Relaxed structures: amorphous Sb45Si20Ge5Te30

A learned potential made each cell by melting and quenching, and DFT then relaxed it at 0 K.

A cell of the glass, with its volume free (Ge5Sb44Si20Te29), relaxed in r2SCAN+rVV10:
98
Lattice="14.5735 0 0 0 14.5735 0 0 0 14.5735" pbc="T T T"
Sb 10.349 8.773 0.264
Te 1.826 4.124 0.602
Sb 0.833 6.807 0.566
Sb 0.807 11.491 0.749
Te 12.4 2.529 0.926
Si 11.93 10.732 0.884
Te 0.593 14.388 0.996
Sb 6.893 14.031 1.061
Sb 7.792 9.873 1.201
Te 3.43 8.711 1.459
Sb 4.927 11.173 1.459
Si 10.875 12.705 1.623
Te 8.42 1.765 1.715
Si 14.431 3.654 2.179
Sb 8.121 6.599 2.649
Te 13.661 9.947 2.568
Sb 8.576 12.221 2.628
Te 13.76 6.052 2.7
Sb 3.938 1.814 2.782
Sb 5.747 4.115 3.039
Te 10.476 8.159 3.01
Si 5.524 14.374 3.272
Te 12.109 14.027 3.432
Sb 3.8 12.467 3.722
Si 4 7.844 3.788
Te 11.081 4.074 3.908
Te 0.254 2.208 4.083
Sb 6.545 8.587 4.156
Sb 3.398 5.329 4.256
Sb 8.851 1.473 4.624
Si 9.028 5.318 4.742
Si 7.404 3.64 5.025
Si 6.825 14.548 5.2
Te 2.1 8.877 5.29
Sb 9.277 10.958 5.417
Sb 1.156 13.447 5.6
Te 3.352 1.772 5.651
Sb 5.09 11.056 5.901
Sb 13.906 11.11 5.869
Sb 11.497 12.844 5.969
Si 7.268 12.506 6.238
Te 12.729 7.289 6.29
Sb 12.041 3.271 6.439
Si 4.19 6.16 6.578
Sb 9.872 6.993 6.643
Te 6.513 7.259 6.688
Si 5.544 1.149 6.758
Ge 6.596 3.247 7.205
Sb 0.63 4.191 7.414
Te 14.384 0.466 7.496
Sb 10.224 1.212 7.507
Si 2.676 7.703 7.509
Sb 3.226 12.531 7.593
Si 10.485 4.799 7.885
Si 4.896 4.619 8.129
Te 10.207 10.264 8.123
Te 2.964 2.954 8.739
Si 1.014 6.472 8.717
Sb 0.233 10.882 8.658
Te 7.479 13.062 8.717
Sb 8.62 3.259 8.902
Ge 13.297 7.266 8.871
Sb 4.337 9.082 9.02
Sb 5.008 14.466 8.963
Sb 7.847 9.597 9.54
Ge 14.353 13.395 9.511
Sb 13.809 3.367 9.856
Sb 11.774 5.422 10.11
Si 5.749 5.661 10.051
Sb 11.443 1.629 10.171
Sb 8.215 6.599 10.152
Sb 12.694 9.601 10.165
Sb 2.748 11.065 10.336
Sb 11.85 13.333 10.337
Sb 1.677 6.169 11.241
Sb 4.288 7.367 11.311
Te 1.57 14.316 11.322
Te 6.757 1.652 11.435
Ge 5.32 3.809 11.533
Sb 2.619 3.425 11.57
Te 5.179 11.974 12.005
Sb 9.105 10.292 12.075
Si 14.012 9.365 12.404
Te 8.733 13.097 12.423
Te 1.936 9.491 12.761
Si 12.674 13.279 12.781
Te 13.574 2.578 13.004
Sb 8.141 6.7 13.104
Sb 6.488 9.615 13.128
Si 14.439 0.165 13.152
Te 13.094 7.203 13.424
Si 13.347 11.235 13.686
Ge 7.945 3.012 13.764
Te 10.048 4.755 13.85
Te 5.925 4.977 13.858
Sb 3.373 12.955 14.134
Sb 10.693 14.312 14.107
Te 4.486 0.935 14.246

A cell of the glass, with its volume free (Ge5Sb46Si20Te31), relaxed in r2SCAN+rVV10:
102
Lattice="14.803 0 0 0 14.803 0 0 0 14.803" pbc="T T T"
Sb 1.497 10.347 0.068
Si 6.994 7.976 0.23
Sb 1.309 13.246 0.193
Te 4.399 10.878 0.406
Si 13.265 3.508 0.533
Ge 11.402 11.908 0.572
Sb 4.032 14.699 0.568
Ge 0.492 2.207 0.766
Si 3.215 7.166 1.094
Te 6.758 0.448 1.363
Si 6.812 5.998 1.446
Sb 11.012 8.304 1.368
Te 9.432 2.399 1.82
Sb 8.384 9.594 1.75
Si 0.291 0.119 1.94
Si 1.683 3.934 1.943
Te 12.634 0.144 2.533
Si 4.692 5.938 2.45
Sb 1.463 8.521 2.478
Sb 12.056 3.272 2.847
Sb 4.07 3.404 2.886
Sb 10.787 6.008 3.089
Sb 11.487 10.983 3.15
Si 8.204 5.864 3.364
Sb 6.355 13.343 3.375
Te 14.251 11.326 3.549
Sb 14.795 5.029 3.657
Te 9.217 13.121 3.675
Te 3.077 12.698 3.873
Sb 1.677 0.325 4.123
Te 3.61 9.364 4.122
Si 4.941 7.24 4.354
Te 7.487 3.822 4.697
Sb 7.432 8.027 4.708
Ge 3.295 3.819 5.412
Sb 14.467 13.456 5.45
Te 5.867 0.566 5.454
Te 13.958 7.716 5.704
Si 0.972 4.029 5.823
Sb 11.293 6.791 5.82
Te 10.01 0.8 5.936
Si 8.978 12.116 6.025
Si 4.309 5.866 6.108
Te 10.305 10.007 6.117
Te 12.177 4.189 6.418
Te 6.534 11.442 6.393
Sb 1.905 11.783 6.352
Si 6.411 5.052 6.689
Te 0.013 1.902 6.939
Sb 8.231 6.75 7.24
Sb 3.826 2.028 7.344
Si 5.739 13.708 7.339
Sb 13.147 9.824 7.535
Sb 9.874 3.037 7.628
Si 9.423 13.822 7.626
Te 2.877 7.27 7.664
Si 1.228 5.346 7.797
Ge 3.523 13.06 8.15
Te 6.129 3.309 8.457
Te 13.76 13.238 8.852
Te 11.38 8.064 9.037
Si 7.443 14.083 8.972
Sb 13.819 5.559 9.174
Ge 11.287 13.991 9.226
Sb 6.86 8.212 9.313
Te 2.46 3.798 9.477
Te 0.671 9.571 9.45
Sb 14.624 2.702 9.707
Sb 9.086 10.032 9.657
Sb 4.313 10.961 9.666
Te 11.27 1.758 9.789
Sb 2.266 14.489 10.046
Te 6.901 12.079 10.502
Te 9.357 4.889 10.561
Sb 7.755 1.305 10.674
Sb 4.775 0.742 11.15
Sb 0.361 7.292 11.143
Si 7.509 6.497 11.205
Sb 13.526 11.389 11.183
Te 10.82 12.904 11.563
Sb 12.506 8.48 11.694
Sb 2.767 12.232 11.789
Sb 5.275 5.332 11.934
Sb 11.696 5.602 12.176
Te 4.294 8.052 12.162
Sb 9.716 9.591 12.468
Sb 0.83 1.86 12.946
Sb 5.221 13.347 13.034
Sb 14.242 14.057 13.035
Sb 8.484 0.062 13.069
Si 8.291 7.563 13.133
Te 12.045 2.656 13.264
Sb 3.646 2.018 13.463
Sb 9.148 2.904 13.878
Te 13.165 10.29 14.27
Sb 9.947 6.015 14.385
Sb 8.852 11.51 14.432
Te 6.123 4.231 14.475
Sb 2.025 5.3 14.519
Si 4.737 8.48 14.618
Sb 11.758 14.461 14.607
Te 14.013 5.923 14.726

A cell of the glass, with its volume free (Ge5Sb44Si20Te29), relaxed in r2SCAN+rVV10:
98
Lattice="14.6141 0 0 0 14.6141 0 0 0 14.6141" pbc="T T T"
Te 11.778 14.24 0.123
Sb 5.994 12.31 0.465
Si 1.912 13.741 0.799
Ge 0.64 1.156 1.064
Si 0.348 12.065 1.294
Te 5.565 9.663 1.416
Sb 8.687 12.979 1.389
Si 2.337 2.753 1.571
Si 5.937 4.633 1.801
Te 8.343 5.408 2.007
Si 13.021 13.145 2.054
Sb 9.611 10.352 2.207
Te 6.188 2.154 2.298
Te 11.945 6.544 2.389
Sb 1.526 4.982 2.531
Te 3.515 13.794 2.85
Si 3.811 1.706 3.008
Sb 4.24 6.203 3.041
Sb 1.771 10.728 3.045
Sb 10.529 2.186 3.115
Sb 12.864 4.004 3.091
Sb 14.554 8.454 3.151
Te 14.05 0.511 3.343
Si 11.615 11.681 3.318
Te 8.375 14.016 4.046
Ge 10.057 7.491 4.101
Sb 7.557 10.629 4.252
Sb 8.522 3.767 4.376
Si 13.083 10.216 4.426
Te 6.979 7.83 4.812
Si 3.757 2.473 5.208
Sb 0.331 11.86 5.306
Sb 10.701 13.025 5.375
Te 4.855 4.76 5.455
Sb 11.63 1.561 5.737
Sb 0.073 6.775 5.66
Te 3.629 9.425 5.86
Sb 12.684 4.317 5.959
Sb 10.073 5.531 6.01
Te 11.502 9.034 6.093
Te 1.448 2.718 6.214
Te 5.418 0.918 6.297
Sb 3.589 13.381 6.435
Sb 9.266 10.831 6.582
Si 1.565 10.339 7.012
Sb 2.207 5.328 7.178
Sb 14.384 14.442 7.365
Te 9.527 2.18 7.513
Sb 7.131 8.261 7.612
Sb 14.51 8.553 7.883
Sb 4.288 8.097 8.237
Sb 12.832 12.121 8.161
Te 5.715 12.229 8.225
Sb 7.406 5.511 8.483
Te 9.2 14.273 8.676
Sb 2.275 14.078 8.921
Si 1.892 11.471 9.058
Te 0.38 5.024 9.409
Te 11.405 5.556 9.51
Te 12.986 1.291 9.582
Sb 6.353 1.795 9.617
Si 11.518 13.848 9.678
Te 4.03 3.474 9.764
Te 10.486 10.458 9.849
Sb 4.176 10.479 9.982
Si 14.379 11.13 10.089
Sb 1.366 7.542 10.24
Si 9.108 6.264 10.287
Sb 5.246 13.877 10.496
Ge 5.598 5.486 10.576
Sb 8.339 8.762 10.705
Sb 13.378 8.76 10.886
Sb 10.195 2.668 11.678
Sb 0.541 0.009 11.807
Sb 4.802 7.816 11.922
Sb 11.089 12.487 11.921
Ge 13.791 12.379 12.032
Sb 12.656 5.689 12.088
Si 6.613 2.16 12.198
Si 8.865 4.946 12.198
Si 6.585 4.477 12.526
Te 7.214 11.716 12.635
Te 1.54 3.746 12.691
Sb 2.889 13.085 13.037
Te 2.259 10.29 13.175
Te 4.682 1.026 13.43
Te 8.569 1.145 13.406
Sb 8.953 9.543 13.391
Ge 13.706 1.248 13.747
Te 10.354 6.344 13.71
Sb 12.015 3.382 13.79
Te 13.017 9.09 13.825
Si 14.578 11.015 13.855
Si 3.47 3.115 14.173
Sb 6.794 7.877 14.245
Si 5.07 4.818 14.279
Sb 0.879 5.888 14.389
Sb 3.58 6.948 14.424

A cell of the glass, with its volume free (Ge5Sb46Si20Te31), relaxed in r2SCAN+rVV10:
102
Lattice="14.9127 0 0 0 14.9127 0 0 0 14.9127" pbc="T T T"
Si 9.047 0.759 0.022
Sb 12.679 5.215 0.019
Sb 3.989 5.88 0.002
Sb 10.285 11.253 0.913
Sb 5.963 10.798 1.081
Sb 11.251 14.665 1.101
Ge 6.916 0.604 1.16
Sb 6.878 8.088 1.176
Sb 9.692 8.462 1.385
Te 13.025 1.993 1.454
Si 0.681 8.299 1.52
Te 2.409 10.101 2.072
Te 14.61 13.4 2.168
Ge 8.129 11.824 2.337
Sb 5.932 2.799 2.353
Sb 3.153 2.015 2.47
Sb 1.04 5.805 2.498
Te 12.419 5.852 2.791
Te 3.878 6.038 2.842
Te 13.575 9.325 2.785
Te 9.169 3.094 2.918
Si 7.519 14.07 2.917
Si 0.352 11.155 3.059
Sb 3.073 14.101 3.197
Sb 5.742 9.213 3.572
Sb 11.903 3.224 3.72
Sb 9.524 0.465 4
Sb 10.008 8.612 4.278
Te 5.565 13.338 4.328
Sb 8.021 10.616 4.699
Sb 7.814 6.787 4.77
Sb 12.877 14.524 5.081
Te 1.806 0.533 5.363
Te 1.639 7.438 5.364
Sb 11.235 12.169 5.409
Te 0.88 11.337 5.58
Te 14.606 3.632 5.772
Te 5.957 1.947 5.921
Sb 2.313 4.738 6.074
Si 0.157 13.721 6.232
Te 9.286 4.889 6.345
Sb 12.914 5.824 6.431
Sb 13.124 10.106 6.431
Sb 8.684 1.399 6.563
Te 5.219 9.355 7.036
Te 8.002 13.626 7.131
Si 6.956 7.525 7.151
Te 3.993 12.776 7.218
Te 11.882 0.646 7.559
Sb 5.709 5.306 7.744
Sb 14.887 7.511 7.679
Te 10.27 9.624 7.711
Sb 5.354 0.295 8.138
Sb 10.661 12.98 8.166
Te 3.152 2.188 8.465
Si 0.232 13.199 8.517
Si 8.652 7.988 8.73
Sb 1.625 5.378 8.777
Si 9.445 5.761 8.791
Sb 11.874 4.62 8.871
Te 13.447 11.339 8.972
Si 2.367 12.405 9.086
Ge 3.991 6.61 9.317
Si 4.313 9.064 9.386
Te 1.944 9.924 9.462
Sb 14.54 2.347 9.589
Si 7.498 4.674 9.588
Sb 7.936 2.115 9.729
Sb 5.816 12.756 10.476
Te 14.682 14.631 10.53
Si 7.774 9.034 10.714
Sb 13.633 5.801 10.804
Si 5.656 10.113 10.995
Sb 3.531 2.293 11.228
Te 3.169 13.531 11.227
Sb 10.44 2.529 11.413
Te 9.677 10.629 11.352
Sb 10.846 14.568 11.476
Si 6.146 1.725 11.593
Te 4.105 5.242 11.64
Si 6.696 5.228 11.741
Sb 11.832 7.864 11.663
Sb 13.593 3.197 12.058
Sb 9.788 5.962 12.078
Si 6.468 14.445 12.419
Sb 7.389 7.503 12.798
Te 4.461 9.125 12.93
Ge 8.75 14.118 13.116
Si 6.858 3.336 13.159
Te 13.164 11.841 13.326
Si 12.404 14.273 13.599
Sb 8.354 11.528 13.696
Te 14.731 0.468 13.812
Ge 9.154 2.825 13.751
Te 0.393 8.55 13.944
Sb 12.522 8.088 14.441
Sb 3.321 1.699 14.517
Sb 0.662 12.69 14.456
Sb 5.064 14.248 14.64
Te 1.377 4.687 14.727
Sb 9.83 5.176 14.832
Si 5.219 3.514 14.854

A cell of the glass, with its volume free (Ge5Sb44Si20Te29), relaxed in r2SCAN+rVV10:
98
Lattice="14.4944 0 0 0 14.4944 0 0 0 14.4944" pbc="T T T"
Sb 10.677 0.862 -0.001
Te 8.112 11.694 0.003
Te 2.111 14.198 0.655
Ge 5.005 3.949 1.029
Si 2.597 4.421 0.971
Sb 0.91 10.683 1.003
Sb 9.955 3.481 1.085
Ge 2.288 6.779 1.274
Sb 14.399 7.944 1.505
Si 5.733 6.15 1.694
Sb 12.367 5.001 1.775
Sb 11.203 13.018 1.797
Te 10.888 9.339 2.045
Sb 13.368 2.306 2.095
Si 7.141 0.956 2.24
Sb 7.966 9.301 2.275
Si 3.087 0.948 2.544
Si 5.156 2.142 2.583
Te 4.144 9.837 2.595
Te 8.039 6.348 2.685
Te 1.619 3.111 2.993
Te 13.738 13.497 2.979
Te 6.71 13.134 3.137
Sb 3.909 7.12 3.319
Sb 9.207 2.018 3.509
Sb 0.091 8.435 4.322
Si 11.989 9.089 4.325
Sb 2.134 10.581 4.543
Te 2.832 14.069 4.706
Sb 12.252 2.611 4.831
Sb 5.178 3.317 4.879
Te 10.858 6.914 4.975
Sb 7.928 4.085 5.054
Sb 7.898 9.953 5.108
Te 10.345 12.885 5.111
Si 5.321 13.562 5.21
Sb 12.725 14.34 5.55
Sb 6.17 7.734 5.749
Sb 0.219 5.577 5.846
Si 11.601 10.792 5.926
Si 5.833 11.359 6.013
Ge 5.765 1.152 6.356
Te 0.181 2.719 6.448
Te 14.042 11.435 6.58
Sb 3.968 9.645 6.762
Si 12.329 6.286 6.925
Sb 8.282 1.683 7.04
Sb 2.257 6.448 7.782
Te 10.946 4.381 7.873
Si 10.765 9.889 7.932
Te 7.744 7.176 8.038
Si 7.061 11.559 8.017
Sb 3.759 1.613 8.103
Sb 0.229 9.137 8.175
Sb 8.901 13.382 8.24
Sb 4.377 4.508 8.273
Si 12.29 8.135 8.376
Si 8.436 9.609 8.433
Te 3.237 12.405 8.56
Sb 0.35 14.305 8.662
Te 12.195 0.754 9.095
Sb 13.274 3.364 9.309
Sb 7.549 3.073 9.435
Te 11.648 11.685 9.51
Si 5.458 11.972 9.672
Ge 5.496 1.501 10.08
Te 0.699 6.405 10.218
Te 11.329 6.936 10.428
Te 4.432 8.368 10.407
Te 1.378 1.725 10.506
Sb 13.964 10.304 10.653
Si 8.453 13.807 10.747
Si 4.327 4.816 10.907
Sb 1.12 12.65 10.888
Ge 6.12 13.829 10.953
Sb 8.259 9.648 11.103
Te 9.303 1.686 11.166
Si 5.746 10.323 11.289
Sb 6.391 6.422 11.392
Si 2.565 6 11.899
Sb 9.758 11.929 12.065
Sb 4.274 2.551 12.169
Te 12.289 3.251 12.223
Te 13.072 13.43 12.351
Te 11.794 8.863 12.515
Te 9.341 5.594 12.769
Sb 14.493 1.455 13.09
Te 2.144 9.822 13.056
Te 4.663 13.764 13.139
Sb 1.294 4.141 13.3
Sb 6.676 3.321 13.526
Sb 13.291 5.598 13.559
Si 3.139 7.536 13.626
Sb 9.266 8.151 13.626
Sb 5.346 11.066 13.815
Sb 5.715 7.637 13.991
Sb 7.68 0.566 14.223
Sb 12.735 11.399 14.339

A cell of the glass, with its volume free (Ge5Sb46Si20Te31), relaxed in r2SCAN+rVV10:
102
Lattice="14.8881 0 0 0 14.8881 0 0 0 14.8881" pbc="T T T"
Sb 6.259 13.545 0.068
Sb 14.555 5.748 0.343
Te 7.551 8.89 0.426
Sb 10.284 3.399 0.757
Sb 13.277 2.846 1.112
Sb 6.321 4.246 1.095
Te 1.396 2.372 1.255
Sb 4.68 0.664 1.371
Ge 12.714 9.85 1.695
Sb 5.412 10.137 1.728
Te 0.102 11.179 1.658
Sb 12.831 14.802 1.663
Sb 9.5 12.447 1.838
Sb 11.161 6.348 2.048
Sb 7.304 1.705 2.105
Sb 13.74 7.517 2.596
Sb 6.775 12.452 2.738
Sb 4.052 4.068 2.888
Te 7.776 5.875 3.049
Sb 3.485 6.87 2.973
Si 10.99 10.74 3.181
Sb 9.486 8.538 3.581
Te 0.39 14.676 3.553
Te 10.901 1.347 3.87
Si 14.631 12.308 3.89
Te 13.169 4.446 4.048
Ge 5.824 7.181 4.228
Si 7.071 2.289 4.62
Te 3.875 0.073 4.908
Te 12.226 12.227 4.853
Te 6.83 9.468 4.954
Te 2.915 10.051 5.143
Sb 1.22 3.546 5.218
Si 5.23 3.605 5.213
Sb 9.731 14.081 5.221
Sb 9.328 3.399 5.4
Sb 1.905 6.418 5.366
Te 13.433 9.134 5.688
Sb 6.735 14.868 5.736
Si 3.445 2.27 6.053
Si 5.723 5.708 6.088
Sb 0.584 11.209 6.146
Sb 11.927 5.509 6.311
Sb 10.316 8.007 6.284
Sb 13.362 1.701 6.619
Sb 8.234 5.879 6.754
Te 9.588 11.404 6.966
Sb 14.144 7.045 7.46
Sb 0.682 14.782 7.472
Sb 10.948 0.258 7.648
Te 3.79 6.385 7.564
Sb 4.107 9.758 7.741
Ge 6.937 12.002 7.734
Si 9.285 2.246 7.764
Si 2.358 1.895 8.13
Sb 0.991 4.127 8.114
Te 4.034 12.632 8.207
Sb 6.88 1.337 8.258
Te 13.233 11.63 9.01
Si 10.69 11.71 9.22
Sb 13.621 2.773 9.269
Te 1.713 9.383 9.294
Te 7.11 9.754 9.32
Si 7.471 13.878 9.323
Te 11.97 7.143 9.44
Te 7.868 5.54 9.488
Si 9.667 3.77 9.567
Si 11.877 4.629 9.91
Te 3.8 1.486 10.129
Sb 14.504 14.065 10.09
Sb 9.974 14.021 10.157
Sb 9.592 9.871 10.824
Ge 4.147 12.538 10.829
Te 1.302 5.588 11.305
Sb 3.988 6.523 11.301
Te 6.126 14.193 11.486
Ge 3.059 9.018 11.565
Sb 1.548 12.494 11.611
Te 8.997 2.585 11.728
Sb 14.155 8.375 11.699
Sb 1.452 1.694 11.857
Si 12.285 4.656 12.236
Sb 5.248 10.483 12.163
Sb 12.245 0.506 12.444
Te 12.376 10.531 12.434
Te 8.683 11.884 12.679
Te 9.139 6.566 13.121
Sb 13.777 2.763 13.182
Si 10.212 4.266 13.195
Si 13.052 6.591 13.311
Te 1.323 9.071 13.545
Sb 1.725 14.409 13.745
Si 1.875 5.346 13.796
Te 4.812 2.371 13.922
Si 2.354 3.046 13.936
Sb 13.869 13.633 14.077
Te 4.122 6.515 14.16
Si 11.147 7.331 14.478
Si 11.38 9.643 14.569
Sb 4.065 11.719 14.559
Te 10.404 0.646 14.657
Si 9.274 10.689 14.826
